Relaxed structures: amorphous SiO2/HfO2 with an oxide layer of 75% B and 25% Ac

Each slab has the added oxide between SiO2 below and HfO2 above. Learned potentials melted, quenched and relaxed it. DFT then relaxed only its middle, for up to 12 steps.

A slab (Ac2B6Hf24O108Si24), relaxed in r2SCAN:
164
Lattice="10.5 0 0 0 10.5 0 0 0 29" pbc="T T F"
O 8.038 7.598 5.38
O 9.515 9.741 5.403
O 1.297 8.131 5.465
O 1.598 0.231 5.63
O 1.614 5.299 5.583
O 8.597 4.931 5.766
O 2.584 2.646 5.879
O 6.602 9.758 5.859
Si 8.099 9.102 6.01
Si 0.568 9.525 5.963
O 4.185 0.449 6.341
Si 8.619 6.443 6.344
Si 1.216 6.733 6.306
O 0.085 3.268 6.377
Si 1.607 3.85 6.387
Si 2.69 1.112 6.462
O 10.165 6.702 6.745
Si 9.147 3.828 6.841
O 7.977 2.748 7.007
Si 5.559 10.349 6.999
O 2.138 6.81 7.641
O 8.351 9.051 7.622
O 0.426 9.484 7.589
O 6.371 1.012 7.746
O 7.773 6.522 7.717
O 2.039 4.202 7.906
O 2.243 1.185 8.032
O 9.152 0.88 8.207
Si 7.746 1.691 8.203
O 5.19 9.317 8.23
O 9.245 4.48 8.349
Si 9.56 9.828 8.377
Si 2.451 5.575 8.654
Si 8.066 5.465 8.897
O 4.051 5.562 8.899
O 6.657 4.666 8.976
Si 2.435 1.115 9.639
O 7.558 2.223 9.686
Si 4.538 9.416 9.718
Si 5.354 5.197 9.805
O 3.861 0.372 9.898
O 9.649 9.418 9.92
O 1.618 5.716 9.997
O 2.619 2.616 10.238
O 3.361 8.364 10.224
O 1.178 0.45 10.397
O 8.583 5.956 10.378
O 5.917 6.46 10.675
O 4.868 3.999 10.777
O 5.755 9.107 10.763
Si 10.314 10.343 11.102
Si 8.134 2.172 11.182
O 9.291 1.084 11.396
Si 3.523 3.32 11.361
O 8.759 3.611 11.522
Si 1.606 5.624 11.591
Si 9.042 5.162 11.73
Si 5.824 7.745 11.67
Si 3.079 8.222 11.855
O 6.835 1.898 12.081
O 2.621 4.467 12.091
O 0.107 5.393 12.063
O 1.92 7.106 12.186
O 4.055 2.203 12.414
O 0.002 9.467 12.406
O 4.432 7.544 12.47
O 2.749 9.567 12.606
O 6.976 7.99 12.782
Si 5.592 2.229 13.039
O 8.431 5.698 13.14
O 5.722 3.675 13.715
B 7.009 8.721 13.949
O 5.537 0.958 14.027
O 0.538 3.223 14.212
Ac 10.488 7.991 14.168
O 8.114 9.412 14.35
O 8.711 3.406 14.482
Ac 3.337 0.015 14.622
B 9.861 2.682 14.597
Si 8.579 5.034 14.662
O 5.924 8.929 14.806
O 2.386 5.583 14.861
O 9.747 1.393 15.144
B 3.292 6.533 15.23
O 3.134 7.905 15.223
O 7.214 5.345 15.425
O 9.83 5.764 15.409
Hf 6.906 0.324 15.515
Hf 1.992 3.676 15.487
B 0.391 0.747 15.63
Hf 5.625 4.227 15.595
O 1.577 1.417 15.738
O 4.531 6.116 15.769
O 3.857 3.015 15.858
O 0.366 9.867 15.875
O 6.462 2.308 16.185
O 5.001 0.011 16.624
Hf 4.98 8.105 16.592
O 1.263 4.205 17.209
O 7.665 10.31 17.187
O 8.912 4.014 17.41
O 1.085 7.303 17.372
O 6.444 7.269 17.419
O 9.108 7.511 17.436
Hf 5.021 1.863 17.619
Hf 10.063 5.683 17.617
O 5.619 4.124 17.806
Hf 10.402 9.044 17.872
O 3.781 8.174 18.106
O 10.069 0.604 18.212
O 3.436 2.405 18.582
B 5.056 5.061 18.705
O 3.717 5.313 18.824
B 10.099 1.745 18.93
Hf 7.694 3.9 18.908
Hf 2.165 3.794 19.024
Hf 2.301 7.297 18.987
Hf 7.626 7.521 18.982
Hf 7.852 0.228 19.12
O 6.311 1.905 19.179
O 8.672 5.684 19.209
O 8.848 2.181 19.358
O 0.73 2.359 19.398
O 1.002 5.587 19.4
O 1.156 8.905 19.408
O 8.982 9.062 19.359
O 6.067 5.566 19.492
O 6.448 9.198 19.499
O 2.187 0.355 21.134
O 7.438 0.355 21.139
O 2.185 3.855 21.136
O 7.437 3.855 21.14
O 2.188 7.355 21.133
O 7.439 7.354 21.139
O 4.91 0.355 21.331
O 10.159 0.355 21.327
O 4.907 3.853 21.33
O 10.157 3.856 21.331
O 4.912 7.354 21.33
O 10.159 7.356 21.33
Hf 0.773 2.107 21.618
Hf 6.025 2.105 21.623
Hf 0.773 5.607 21.617
Hf 6.024 5.603 21.621
Hf 0.775 9.105 21.615
Hf 6.026 9.105 21.62
Hf 3.438 0.353 22.72
Hf 8.69 0.354 22.722
Hf 3.436 3.853 22.721
Hf 8.688 3.854 22.724
Hf 3.438 7.354 22.718
Hf 8.688 7.355 22.723
O 2.142 2.107 23.093
O 4.584 2.104 23.148
O 7.394 2.107 23.098
O 9.835 2.103 23.144
O 2.141 5.609 23.091
O 4.582 5.603 23.143
O 7.392 5.606 23.097
O 9.835 5.605 23.145
O 2.143 9.108 23.09
O 4.584 9.103 23.143
O 7.393 9.107 23.096
O 9.836 9.105 23.143

A slab (Ac2B6Hf24O108Si24), relaxed in r2SCAN:
164
Lattice="10.5 0 0 0 10.5 0 0 0 29" pbc="T T F"
O 6.117 7.909 5.333
O 3.55 8.438 5.271
O 8.722 7.001 5.504
O 0.806 8.001 5.466
O 2.307 5.9 5.713
O 5.354 0.035 5.93
Si 2.321 7.546 5.893
O 6.654 5.325 5.974
Si 4.986 8.916 5.958
Si 7.18 6.887 6.064
O 6.625 2.439 6.335
Si 10.06 7.42 6.37
O 7.717 10.283 6.799
Si 6.469 0.862 6.855
O 0.992 3.598 6.906
Si 6.401 3.985 6.916
Si 1.484 5.181 6.961
O 0.138 6.085 7.131
O 9.618 8.591 7.422
O 4.889 4.062 7.486
O 7.299 7.582 7.549
O 2.421 7.739 7.508
O 4.834 8.659 7.564
Si 8.091 9.01 7.786
O 7.447 4.266 8.115
Si 1.266 2.675 8.241
O 2.571 5.163 8.187
O 0.709 1.144 8.354
O 2.889 2.609 8.432
Si 3.432 8.661 8.358
O 2.777 10.134 8.351
O 6.251 1.048 8.48
Si 3.678 4.028 8.552
Si 1.553 0.138 9.314
O 7.697 9.417 9.281
O 0.591 3.481 9.486
Si 7.57 4.911 9.577
Si 6.997 0.297 9.747
O 8.819 5.913 9.752
O 3.803 8.115 9.801
O 0.717 9.35 9.829
O 4.12 4.253 10.079
O 6.238 5.655 10.1
O 8.262 1.143 10.278
O 7.85 3.677 10.554
O 1.934 0.844 10.729
O 5.987 0.005 10.958
Si 0.581 3.616 11.098
Si 5.056 5.126 11.073
Si 8.407 2.38 11.282
Si 9.409 6.117 11.25
O 9.986 7.607 11.342
Si 0.663 8.723 11.32
Si 3.612 7.827 11.364
O 0.216 5.142 11.491
O 2.01 7.736 11.595
O 9.953 2.592 11.688
O 2.015 3.205 11.735
O 4.292 6.407 11.713
Si 2.457 1.663 12.04
O 4.03 1.301 12.054
Si 4.987 0.005 12.222
O 4.213 9.074 12.212
O 5.548 4.16 12.263
O 8.301 5.868 12.375
O 7.423 2.155 12.546
O 0.559 9.514 12.678
Si 6.51 3.33 13.266
O 1.939 1.409 13.566
O 5.686 0.128 13.691
B 8.213 5.487 13.785
O 7.545 4.245 14.041
Ac 0.74 7.36 13.963
O 8.979 8.378 14.169
O 5.594 2.461 14.288
O 9.662 5.341 14.257
O 0.402 3.308 14.507
B 5.745 1.14 14.637
O 7.547 6.486 14.599
O 3.16 7.131 14.562
Si 1.579 2.237 14.923
B 8.007 7.715 14.853
B 10.422 4.486 14.998
B 4.101 7.44 15.321
O 2.897 3.075 15.429
Ac 9.135 10.333 15.601
O 6.038 0.833 15.923
O 0.909 1.225 16.002
O 7.559 8.442 15.965
O 0.561 8.595 15.977
O 5.003 7.816 16.115
O 0.388 4.997 16.181
B 3.895 3.323 16.341
O 4.633 4.471 16.448
O 4.107 2.386 17.379
O 9.333 2.076 17.522
Hf 6.378 8.302 17.587
O 7.402 6.363 17.681
O 2.236 6.574 17.756
Hf 1.083 8.397 17.786
O 7.442 10.21 17.753
Hf 5.881 1.189 17.93
O 6.808 3.062 17.931
Hf 5.936 4.92 17.949
O 2.139 10.163 17.87
Hf 0.65 1.293 18.109
O 1.584 3.136 18.07
Hf 0.809 5.071 18.077
O 10.107 9.826 18.141
O 5.003 9.713 18.293
O 5.138 6.913 18.613
O 10.289 6.99 18.595
O 9.651 4.581 19.092
Hf 8.498 2.893 19.184
Hf 3.243 2.961 19.302
O 4.461 4.578 19.282
Hf 8.52 6.369 19.335
Hf 3.407 6.438 19.393
Hf 3.399 10.179 19.389
Hf 8.589 10.225 19.398
O 4.547 1.395 19.557
O 7.612 8.289 19.644
O 7.216 1.247 19.779
O 2.016 1.267 19.835
O 9.829 1.349 19.793
O 7.223 4.799 19.819
O 2.023 4.875 19.842
O 2.401 8.295 19.773
O 3.222 3.038 21.481
O 8.471 3.035 21.479
O 3.223 6.527 21.479
O 8.471 6.532 21.479
O 3.225 10.027 21.475
O 8.477 10.029 21.479
O 0.692 3.03 21.67
O 5.942 3.032 21.673
O 0.693 6.529 21.67
O 5.943 6.53 21.675
O 0.697 10.03 21.677
O 5.948 10.028 21.668
Hf 1.809 1.282 21.96
Hf 7.06 1.282 21.955
Hf 1.812 4.781 21.962
Hf 7.061 4.781 21.961
Hf 1.812 8.279 21.957
Hf 7.064 8.279 21.961
Hf 4.474 3.03 23.066
Hf 9.723 3.03 23.064
Hf 4.474 6.528 23.067
Hf 9.725 6.529 23.064
Hf 4.477 10.028 23.059
Hf 9.724 10.029 23.066
O 3.177 1.283 23.431
O 8.425 1.284 23.432
O 3.179 4.787 23.44
O 8.429 4.787 23.437
O 3.181 8.281 23.429
O 8.431 8.282 23.436
O 0.368 1.282 23.489
O 5.619 1.277 23.48
O 0.372 4.778 23.487
O 5.623 4.777 23.491
O 0.374 8.278 23.487
O 5.624 8.282 23.488

A slab (Ac2B6Hf24O108Si24), relaxed in r2SCAN:
164
Lattice="10.5 0 0 0 10.5 0 0 0 29" pbc="T T F"
O 10.174 3.996 5.279
O 0.719 6.55 5.347
O 10.313 9.225 5.439
O 7.575 3.194 5.581
O 9.475 1.37 5.67
O 2.319 4.42 5.657
O 6.128 1.006 5.757
O 4.923 3.544 5.931
Si 0.816 5 5.911
Si 9.132 2.937 5.987
Si 0.765 8.012 6.05
O 2.261 8.677 6.11
O 4.152 6.164 6.199
Si 10.264 0.127 6.324
Si 6.217 2.586 6.258
O 5.412 8.695 6.333
Si 3.755 4.588 6.43
O 3.888 0.28 6.51
O 1.303 0.606 6.54
Si 5.433 10.312 6.651
Si 2.505 10.096 6.912
Si 4.936 7.294 7.076
O 0.504 5.069 7.509
O 6.242 6.45 7.523
O 9.269 3.171 7.591
O 0.287 7.834 7.595
O 9.679 10.195 7.787
O 6.409 2.52 7.883
O 8.171 8.088 7.944
O 3.454 4.271 7.994
O 6.099 10.469 8.134
Si 9.619 8.668 8.344
Si 9.75 4.507 8.376
O 4.032 7.667 8.38
O 8.523 5.543 8.503
Si 7.463 6.754 8.516
O 2.544 9.824 8.505
Si 6.594 1.3 8.944
O 8.151 1.265 9.406
O 1.741 3.024 9.435
Si 3.246 8.663 9.354
Si 3.153 3.803 9.528
O 10.042 4.261 9.922
O 9.892 8.532 9.906
O 6.93 7.05 10.077
O 2.156 7.905 10.275
O 4.319 9.406 10.266
O 5.924 1.177 10.361
O 4.061 2.751 10.374
Si 0.561 3.174 10.523
O 3.059 5.038 10.6
O 10.357 1.767 10.676
Si 8.83 1.3 10.88
Si 4.956 1.878 11.399
Si 9.591 8.893 11.437
O 8.952 10.345 11.541
Si 6.939 7.482 11.675
O 8.033 2.271 11.869
O 1.104 3.85 11.893
Si 1.947 7.928 11.881
Si 4.496 9.494 11.861
O 8.466 7.922 12.049
Si 2.375 4.916 12.094
O 5.897 8.688 12.089
O 4.379 0.595 12.232
O 0.496 8.635 12.266
O 1.874 6.422 12.448
O 5.771 2.802 12.45
O 3.19 8.758 12.513
B 7.137 2.996 12.59
O 6.646 6.263 12.697
O 3.024 4.159 13.342
O 0.544 1.567 13.401
O 7.605 3.948 13.413
Si 7.36 5.456 13.932
O 8.837 6.095 14.231
Hf 1.447 3.098 14.255
O 9.378 0.201 14.509
B 10.255 1.197 14.485
O 0.109 4.49 14.459
B 9.96 5.567 14.91
O 3.927 10.438 14.966
Ac 10.209 8.655 15.136
O 2.725 8.302 15.203
O 6.517 5.467 15.305
B 2.831 9.721 15.284
O 6.62 1.883 15.473
O 0.061 1.966 15.644
Hf 4.616 1.689 15.698
O 2.656 2.316 15.661
O 1.65 10.255 15.742
O 10.4 6.301 15.954
B 3.225 7.763 16.384
B 7.478 2.069 16.497
O 7.907 3.358 16.909
O 4.76 3.479 16.922
O 2.807 6.57 16.863
O 8.722 8.51 16.985
Hf 6.295 4.762 17.147
O 4.056 8.574 17.115
Hf 1.252 1.239 17.166
O 7.828 1.109 17.445
O 4.798 0.926 17.459
O 10.45 10.236 17.991
O 10.434 2.421 18.336
O 5.026 6.013 18.28
O 7.452 6.034 18.348
Ac 9.846 6.398 18.288
O 2.433 2.434 18.409
Hf 8.357 9.779 18.386
Hf 4.395 9.788 18.63
O 2.39 10.287 18.553
O 1.357 5.076 18.728
Hf 3.001 6.276 18.827
O 6.444 8.905 18.844
Hf 4.495 2.721 18.852
Hf 8.345 2.684 18.989
O 6.405 3.406 18.966
O 1.456 7.684 19.092
Hf 6.205 7.018 19.493
Hf 1.137 3.381 19.565
Hf 0.908 9.436 19.556
O 9.398 4.287 19.746
O 9.339 8.411 19.689
O 8.839 0.929 19.803
O 3.663 4.416 19.753
O 4.145 7.911 19.763
O 4.348 0.99 19.854
O 2.454 2.784 21.359
O 7.705 2.786 21.363
O 2.446 6.27 21.362
O 7.695 6.27 21.363
O 2.453 9.773 21.36
O 7.705 9.773 21.361
O 10.229 9.77 21.55
O 4.979 2.779 21.556
O 10.228 2.775 21.553
O 4.971 6.278 21.562
O 10.222 6.272 21.558
O 4.975 9.775 21.557
Hf 3.864 1.028 21.845
Hf 9.115 1.022 21.843
Hf 3.858 4.526 21.848
Hf 9.105 4.522 21.849
Hf 3.858 8.025 21.849
Hf 9.11 8.021 21.846
Hf 1.196 2.775 22.941
Hf 6.447 2.778 22.946
Hf 1.191 6.27 22.945
Hf 6.442 6.275 22.949
Hf 1.195 9.771 22.941
Hf 6.445 9.775 22.943
O 2.486 1.027 23.31
O 7.738 1.027 23.31
O 2.482 4.524 23.319
O 7.732 4.526 23.324
O 2.483 8.023 23.316
O 7.735 8.023 23.314
O 0.048 1.02 23.368
O 5.298 1.026 23.371
O 0.041 4.522 23.375
O 5.291 4.526 23.378
O 0.044 8.023 23.374
O 5.294 8.03 23.379

A slab (Ac2B6Hf24O108Si24), relaxed in r2SCAN:
164
Lattice="10.5 0 0 0 10.5 0 0 0 29" pbc="T T F"
O 3.506 0.895 5.186
O 6.03 0.002 5.313
O 0.724 1.404 5.336
O 8.492 1.073 5.414
O 3.828 8.836 5.625
Si 4.524 10.298 5.849
Si 2.151 1.126 6.069
Si 9.848 1.529 6.193
O 7.426 4.479 6.242
O 1.508 7.546 6.186
Si 7.138 0.727 6.259
O 4.62 3.964 6.298
O 1.972 4.996 6.395
O 9.909 5.659 6.476
O 9.697 3.078 6.6
Si 2.565 8.672 6.669
O 6.497 2.115 6.829
O 1.912 10.171 6.79
Si 6.124 3.7 6.901
Si 8.919 4.444 6.948
Si 0.924 6.165 6.86
O 2.488 2.455 6.965
Si 3.104 3.962 6.965
O 7.571 10.186 7.442
O 4.598 0.019 7.487
O 9.974 0.565 7.506
O 3.237 8.404 8.143
Si 8.942 10.105 8.324
O 6.092 4.233 8.444
O 3.309 4.565 8.43
O 0.801 6.593 8.429
O 8.658 4.427 8.566
O 9.435 8.549 8.559
Si 4.135 9.627 8.772
Si 7.351 4.047 9.437
Si 10.409 7.556 9.373
O 5.505 9.128 9.519
O 8.807 0.328 9.746
O 3.294 10.393 9.934
O 7.51 2.555 10.017
Si 3.077 4.381 10.02
O 0.934 8.454 10.229
O 1.695 3.651 10.386
O 9.504 6.711 10.407
Si 8.666 1.642 10.68
O 7.145 5.048 10.664
O 10.047 2.417 10.848
O 4.322 3.659 10.905
O 3.212 5.729 11.019
Si 5.89 9.028 11.086
O 7.454 9.188 11.414
Si 0.621 3.368 11.613
O 5.566 7.534 11.579
Si 3.345 10.397 11.579
Si 0.798 8.724 11.816
O 10.354 4.762 11.929
Si 9.769 6.235 11.942
O 4.887 9.941 11.98
O 8.201 1.06 12.122
Si 4.078 4.785 12.073
O 10.064 9.74 12.082
O 2.25 9.319 12.218
O 3.137 1.286 12.258
Si 7.121 5.104 12.253
Si 8.492 9.989 12.371
O 5.494 5.578 12.618
O 0.319 7.334 12.56
O 8.275 6.159 12.672
B 5.163 7.043 12.757
O 1.189 2.797 12.985
O 7.062 3.699 12.989
O 3.354 4.416 13.427
O 4.575 7.458 13.84
O 8.138 9.573 13.892
Hf 2.913 2.324 13.974
O 4.999 2.272 14.114
Si 6.303 3.176 14.371
O 0.54 5.569 14.901
O 7.516 2.293 15.029
B 8.685 10.136 15.036
O 2.645 0.589 15.102
O 5.971 4.492 15.275
O 10.011 10.156 15.276
Ac 4.69 9.47 15.422
O 8.716 5.737 15.498
Ac 2.759 5.844 15.509
B 10.028 6.116 15.544
O 7.727 0.118 15.908
O 2.7 3.251 15.851
O 2.574 8.524 15.899
B 7.156 1.367 15.964
Hf 1.283 10.05 16.134
O 10.294 7.267 16.343
Hf 7.081 5.64 16.499
O 5.874 7.283 16.558
O 6.152 1.603 16.838
O 1.161 1.107 17.55
B 0.077 7.584 17.598
Hf 2.562 3.054 17.776
O 1.888 5.02 17.767
O 0.653 8.846 17.837
O 7.24 4.129 17.919
O 4.789 9.428 17.948
O 4.34 4.258 18.118
O 7.845 6.602 18.227
O 7.841 9.349 18.205
B 0.216 1.734 18.393
Hf 6.349 8.107 18.421
Hf 5.775 2.754 18.463
O 3.924 1.705 18.663
O 0.683 2.995 18.729
O 0.029 6.813 18.746
O 9.539 1.236 18.827
Hf 0.869 5.007 19.53
Hf 8.157 0.047 19.648
O 6.376 1.202 19.589
Hf 7.617 5.225 19.646
O 5.745 6.538 19.63
Hf 4.516 10.487 19.625
Hf 4.032 5.504 19.761
Hf 1.054 8.404 19.79
O 2.367 6.705 19.872
O 9.467 4.51 20.107
O 2.702 9.472 20.105
O 2.611 4.044 20.2
O 6.037 3.994 20.199
O 6.107 9.251 20.214
O 9.711 9.2 20.256
O 0.861 0.077 21.835
O 4.357 0.075 21.839
O 7.86 0.076 21.841
O 0.863 5.326 21.831
O 4.348 5.326 21.832
O 7.852 5.325 21.827
O 0.862 2.799 22.034
O 4.359 2.799 22.032
O 7.864 2.8 22.029
O 7.857 8.05 22.024
O 0.856 8.051 22.027
O 4.355 8.05 22.033
Hf 2.61 3.917 22.32
Hf 6.11 3.916 22.313
Hf 9.613 3.914 22.316
Hf 2.606 9.167 22.32
Hf 6.107 9.167 22.323
Hf 9.608 9.167 22.319
Hf 0.862 1.328 23.423
Hf 4.361 1.33 23.423
Hf 7.862 1.333 23.423
Hf 0.856 6.581 23.417
Hf 4.353 6.577 23.417
Hf 7.855 6.58 23.412
O 2.608 0.036 23.795
O 6.11 0.037 23.796
O 9.615 0.037 23.793
O 2.612 2.479 23.85
O 6.114 2.479 23.843
O 9.611 2.48 23.85
O 2.607 5.287 23.794
O 6.103 5.286 23.782
O 9.606 5.289 23.783
O 2.602 7.73 23.846
O 6.108 7.727 23.845
O 9.603 7.729 23.844

A slab (Ac2B6Hf24O108Si24), relaxed in r2SCAN:
164
Lattice="10.5 0 0 0 10.5 0 0 0 29" pbc="T T F"
O 4.682 3.587 5.243
O 3.889 1.062 5.327
O 5.248 6.187 5.32
O 7.399 4.626 5.355
O 4.439 8.883 5.417
O 2.062 2.992 5.68
Si 5.783 4.693 5.738
O 0.279 1.008 5.76
O 9.86 3.636 5.931
Si 3.622 2.554 5.966
O 8.658 9.953 6.016
O 9.553 6.292 6.089
Si 5.192 7.603 6.115
Si 4.602 10.347 6.124
O 6.201 0.14 6.292
Si 0.587 2.57 6.252
Si 8.778 4.847 6.255
O 6.732 8.081 6.392
O 0.325 8.695 6.527
Si 10.162 10.208 6.557
Si 7.301 9.563 6.795
Si 10.303 7.266 7.18
O 5.727 4.439 7.331
O 4.367 7.405 7.485
O 3.867 2.398 7.586
O 4.069 10.345 7.669
O 8.222 4.952 7.802
O 1.017 6.368 7.796
O 0.714 2.523 7.867
O 10.142 0.188 8.111
O 9.318 7.638 8.425
O 7.586 9.566 8.397
Si 6.739 4.906 8.488
Si 4.22 1.172 8.611
Si 10.347 1.604 8.878
Si 4.479 6.776 8.959
O 3.243 5.716 9.104
O 5.985 6.197 9.098
O 8.942 2.353 9.176
Si 1.642 5.969 9.24
O 5.694 1.341 9.302
Si 8.506 8.651 9.38
O 6.852 3.896 9.711
O 3.209 0.978 9.858
O 0.953 4.672 9.96
O 4.291 7.88 10.112
O 1.356 7.237 10.224
O 0.582 1.4 10.276
Si 8.142 3.169 10.328
O 9.497 9.492 10.375
O 7.561 7.878 10.462
Si 6.152 1.186 10.872
O 9.066 4.299 11.032
O 6.513 10.147 11.142
O 7.452 2.059 11.296
Si 0.148 4.497 11.382
Si 3.482 0.752 11.454
Si 4.125 8.182 11.692
Si 6.966 8.72 11.727
O 4.859 1.545 11.791
Si 1.323 7.198 11.85
O 3.649 9.702 11.836
Si 0.707 1.589 11.873
Si 9.731 9.475 11.982
O 0.474 3.145 12.213
O 2.216 1.25 12.29
O 0.558 5.81 12.258
O 2.894 7.294 12.333
O 5.634 8.007 12.342
O 0.431 8.453 12.372
O 10.143 0.484 12.499
O 8.29 9.054 12.682
O 1.15 1.887 14.951
O 3.076 0.458 15.124
B 1.714 0.696 15.056
O 0.872 10.042 15.134
O 8.138 2.888 15.249
Ac 8.706 0.523 15.312
O 4.938 9.474 15.287
B 3.637 9.715 15.311
O 2.447 4.539 15.51
O 2.745 8.64 15.587
B 1.373 8.853 15.631
O 7.962 8.7 15.984
B 9.033 3.231 16.13
O 0.6 7.881 16.15
O 9.536 4.585 16.357
Hf 1.225 3.433 16.467
O 9.836 2.335 16.821
Hf 6.186 8.99 16.825
Ac 3.245 6.216 16.854
O 5.519 7.057 16.913
O 6.948 0.449 16.98
B 8.725 5.135 17.345
O 8.421 6.447 17.448
Hf 9.508 8.215 17.359
O 9.639 10.181 17.397
O 1.83 1.995 17.724
O 1.557 4.722 18.053
O 8.035 4.358 18.223
O 4.988 4.912 18.343
O 4.752 10.035 18.27
O 4.961 2.159 18.509
O 1.695 10.167 18.478
Hf 10.483 1.042 18.623
Hf 6.504 6.248 18.613
Hf 3.273 1.067 18.844
Hf 6.696 1.149 18.836
O 6.8 8.332 18.761
O 8.566 1.709 19.051
O 10.341 7.974 19.103
O 2.588 7.447 19.524
O 0.069 2.738 19.795
O 4.855 7.087 19.787
Hf 4.962 3.71 19.941
B 3.571 6.638 19.944
Hf 1.395 4.15 19.975
Hf 1.241 8.988 20.003
Hf 5.155 9.115 20.019
O 3.069 2.746 20.059
Hf 8.59 3.571 20.071
O 6.697 2.74 20.231
O 10.476 0.03 20.404
O 6.781 5.268 20.409
O 3.309 5.366 20.437
O 6.54 10.457 20.433
O 10.169 5.084 20.489
O 3.372 10.267 20.467
O 1.494 3.956 22.134
O 4.993 3.956 22.133
O 8.488 3.958 22.136
O 1.504 9.207 22.13
O 5.005 9.206 22.134
O 8.499 9.208 22.131
O 1.496 1.236 22.323
O 4.998 1.234 22.331
O 8.497 1.238 22.327
O 1.498 6.485 22.328
O 5 6.485 22.33
O 8.499 6.486 22.329
Hf 3.247 0.122 22.613
Hf 6.748 0.121 22.617
Hf 10.247 0.123 22.609
Hf 3.248 5.372 22.614
Hf 6.747 5.371 22.618
Hf 10.247 5.372 22.616
Hf 1.494 2.707 23.717
Hf 4.994 2.709 23.719
Hf 8.494 2.708 23.72
Hf 1.501 7.96 23.715
Hf 5.002 7.959 23.72
Hf 8.501 7.959 23.717
O 3.242 1.564 24.139
O 6.746 1.561 24.145
O 10.246 1.56 24.14
O 3.243 4.006 24.091
O 6.737 4.003 24.094
O 10.239 4.003 24.09
O 3.249 6.815 24.139
O 6.752 6.811 24.145
O 10.251 6.813 24.144
O 3.252 9.257 24.091
O 6.753 9.255 24.093
O 10.25 9.255 24.083

A slab (Ac2B6Hf24O108Si24), relaxed in r2SCAN:
164
Lattice="10.5 0 0 0 10.5 0 0 0 29" pbc="T T F"
O 6.951 3.549 5.222
O 6.337 0.711 5.291
O 8.089 6.135 5.547
O 4.456 2.57 5.592
O 9.718 8.455 5.604
Si 6.037 2.273 5.733
O 7.079 8.586 5.774
O 1.895 8.942 5.756
O 0.237 0.528 5.898
Si 8.378 7.651 6.139
O 2.039 2.406 6.229
Si 7.242 4.876 6.194
Si 0.393 9.435 6.197
Si 6.135 9.835 6.213
O 3.613 6.975 6.283
O 4.548 9.423 6.263
O 5.799 5.492 6.587
Si 3.227 8.515 6.611
O 9.952 2.892 6.72
Si 0.662 1.818 6.805
Si 3.451 2.865 6.848
O 3.433 4.455 7.13
Si 4.321 5.8 7.154
O 6.229 2.314 7.331
O 8.01 4.345 7.538
O 8.595 7.397 7.727
O 6.647 10.227 7.71
O 0.296 9.447 7.811
Si 8.977 3.139 8.002
O 2.76 8.645 8.185
Si 6.831 1.205 8.331
O 3.767 2.085 8.265
O 0.946 1.65 8.415
O 8.358 1.677 8.433
O 4.397 6.359 8.65
Si 1.286 8.733 8.872
O 0.512 7.299 9.049
Si 9.367 7.226 9.165
O 9.959 3.466 9.378
O 8.942 5.756 9.7
O 6.354 1.306 9.841
Si 0.731 2.361 9.805
Si 3.638 2.732 9.787
O 4.432 4.123 9.896
O 2.096 3.091 10.122
Si 4.009 5.695 10.097
O 1.417 9.605 10.213
O 8.933 8.204 10.389
Si 9.56 4.631 10.644
O 2.52 5.832 10.673
O 0.219 1.355 10.898
O 4.139 1.721 10.932
O 5.03 6.372 11.097
Si 5.686 1.416 11.308
O 8.444 3.816 11.437
O 0.417 4.823 11.36
Si 0.859 10.459 11.491
O 0.44 7.242 11.82
Si 9.656 8.173 11.886
O 5.848 0.003 12.031
Si 1.568 6.076 12.062
O 6.273 2.671 12.162
O 10.114 9.687 12.152
O 6.187 8.177 12.318
O 2.081 0.254 12.509
Si 5.711 6.636 12.502
Si 7.295 3.859 12.587
O 6.748 5.384 12.618
O 2.752 7.032 12.813
B 6.074 9.42 12.826
O 8.659 7.72 13.075
O 1.343 5.219 13.506
O 0.119 1.346 13.621
O 4.827 6.579 13.863
Si 1.612 0.819 13.988
B 3.44 7.016 13.975
O 7.808 0.807 14.101
O 7.94 3.651 14.056
B 8.617 6.79 14.093
B 0.191 5.02 14.184
O 9.66 5.912 14.246
O 6.125 9.617 14.203
B 6.719 0.322 14.71
O 2.482 2.012 14.689
Hf 9.235 2.102 14.753
O 0.067 3.838 14.894
O 7.539 6.696 14.927
O 1.576 10.077 15.036
O 3.158 7.441 15.201
O 6.112 0.759 15.842
Hf 7.215 4.877 15.957
O 6.221 3.196 16.149
Hf 1.533 3.066 16.154
Ac 5.123 8.141 16.209
O 0.155 1.647 16.274
O 8.18 1.775 16.493
B 6.656 1.919 16.559
O 8.8 4.551 16.955
Hf 1.664 10.45 16.95
O 3.585 9.886 17.32
O 1.518 4.602 17.422
O 6.332 5.851 17.449
O 2.196 1.848 17.747
O 6.547 1.708 18.017
O 1.509 8.798 18.048
O 8.055 9.545 18.159
Hf 8.64 0.994 18.282
O 0.02 0.333 18.652
O 3.888 5.846 18.689
Hf 9.184 4.565 18.836
O 5.109 8.154 18.799
O 9.817 2.719 19.091
Hf 2.015 5.523 19.107
O 10.422 6.064 19.133
Hf 3.309 9.169 19.212
Hf 5.704 5.48 19.35
Hf 1.215 1.956 19.502
O 4.98 3.67 19.603
Ac 10.223 8.425 19.556
Hf 6.617 9.183 19.568
Hf 5.656 1.862 19.741
O 4.892 0.039 19.76
O 7.528 4.304 19.864
O 2.285 0.327 20.077
O 7.538 0.628 20.09
O 2.071 3.761 20.054
O 2.309 7.508 20.077
O 7.572 7.495 20.081
O 0.991 2.157 21.701
O 6.24 2.158 21.708
O 0.991 5.658 21.703
O 6.241 5.657 21.709
O 0.992 9.157 21.703
O 6.242 9.157 21.708
O 3.519 2.152 21.903
O 8.767 2.153 21.904
O 3.519 5.653 21.902
O 8.768 5.653 21.903
O 3.52 9.153 21.9
O 8.769 9.152 21.904
Hf 2.407 0.402 22.187
Hf 7.656 0.401 22.192
Hf 2.406 3.903 22.186
Hf 7.655 3.903 22.192
Hf 2.406 7.402 22.186
Hf 7.655 7.403 22.192
Hf 4.992 2.151 23.293
Hf 10.244 2.152 23.287
Hf 4.991 5.652 23.292
Hf 10.243 5.652 23.288
Hf 4.991 9.151 23.291
Hf 10.244 9.151 23.29
O 1.038 0.406 23.66
O 3.847 0.402 23.715
O 6.287 0.404 23.665
O 9.099 0.402 23.715
O 1.038 3.904 23.658
O 3.846 3.903 23.714
O 6.287 3.904 23.666
O 9.098 3.903 23.714
O 1.039 7.405 23.66
O 3.846 7.402 23.713
O 6.287 7.405 23.666
O 9.098 7.402 23.717
